Relaxed surfaces of W7Nb (Im-3m)

Miller indices refer to the conventional cell with roughly a = 6.4 Å. A slab's termination, or an adsorbate's site, needn't be the most stable one. Unless it was free, the lattice is the bulk crystal's, which may come from another functional.

A (110) slab (2 Nb and 14 W atoms), relaxed in r2SCAN with the first 8 atoms held:
16
Lattice="5.51 0 0 -1.8367 5.1949 0 0 0 21.5283" pbc="T T F"
Nb 1.837 2.597 6.095
W 0 0 6.234
W 2.755 0 6.253
W -0.918 2.597 6.253
W 0.918 1.299 8.389
W 3.673 1.299 8.389
W 0 3.896 8.389
W 2.755 3.896 8.389
Nb 0 0 10.646
W 2.755 0 10.66
W -0.918 2.597 10.66
W 1.837 2.597 10.657
W 0.926 1.31 12.84
W 3.673 1.299 12.823
W 0 3.896 12.823
W 2.747 3.885 12.84

A (110) slab with CO added as an adsorbate (1 C, 2 Nb, 1 O and 14 W atoms), relaxed in r2SCAN with the first 8 atoms held:
18
Lattice="5.51 0 0 -1.8367 5.1949 0 0 0 21.5283" pbc="T T F"
W 0.926 1.31 6.204
W 3.673 1.299 6.221
W 0.001 3.896 6.221
W 2.747 3.885 6.204
Nb 0 0 8.389
W 2.755 0 8.389
W -0.918 2.597 8.389
W 1.837 2.597 8.389
W 3.642 1.3 10.609
W 0.016 3.886 10.635
W 0.911 1.291 10.673
W 2.754 3.886 10.675
W 0.047 0.018 12.804
W 2.78 0.047 12.827
W -0.886 2.584 12.819
Nb 1.855 2.631 13.035
C 0.019 3.682 14.167
O 1.104 4.099 14.742

A (110) slab with CO added as an adsorbate (1 C, 2 Nb, 1 O and 14 W atoms), relaxed in r2SCAN with the first 8 atoms held:
18
Lattice="5.51 0 0 -1.8367 5.1949 0 0 0 21.5283" pbc="T T F"
W 0.926 1.31 6.204
W 3.673 1.299 6.221
W 0.001 3.896 6.221
W 2.747 3.885 6.204
Nb 0 0 8.389
W 2.755 0 8.389
W -0.918 2.597 8.389
W 1.837 2.597 8.389
W 3.674 1.301 10.638
W -0.006 3.884 10.617
W 0.925 1.292 10.682
W 2.751 3.884 10.666
W -0.898 2.686 12.82
W 0.971 5.186 12.819
W -1.757 5.19 12.873
Nb 1.905 2.603 12.96
C 3.894 1.003 14.116
O -0.449 1.374 14.6

A (110) slab with CO added as an adsorbate (1 C, 2 Nb, 1 O and 14 W atoms), relaxed in r2SCAN with the first 8 atoms held:
18
Lattice="5.51 0 0 -1.8367 5.1949 0 0 0 21.5283" pbc="T T F"
W 0.926 1.31 6.204
W 3.673 1.299 6.221
W 0.001 3.896 6.221
W 2.747 3.885 6.204
Nb 0 0 8.389
W 2.755 0 8.389
W -0.918 2.597 8.389
W 1.837 2.597 8.389
W 3.646 1.305 10.638
W 0.026 3.891 10.648
W 0.905 1.308 10.658
W 2.776 3.884 10.659
W 2.751 0.021 12.752
W 3.671 5.179 12.778
W -0.894 2.614 12.887
Nb 1.867 2.586 13.03
C 0.157 2.553 14.554
O 1.107 2.587 15.293
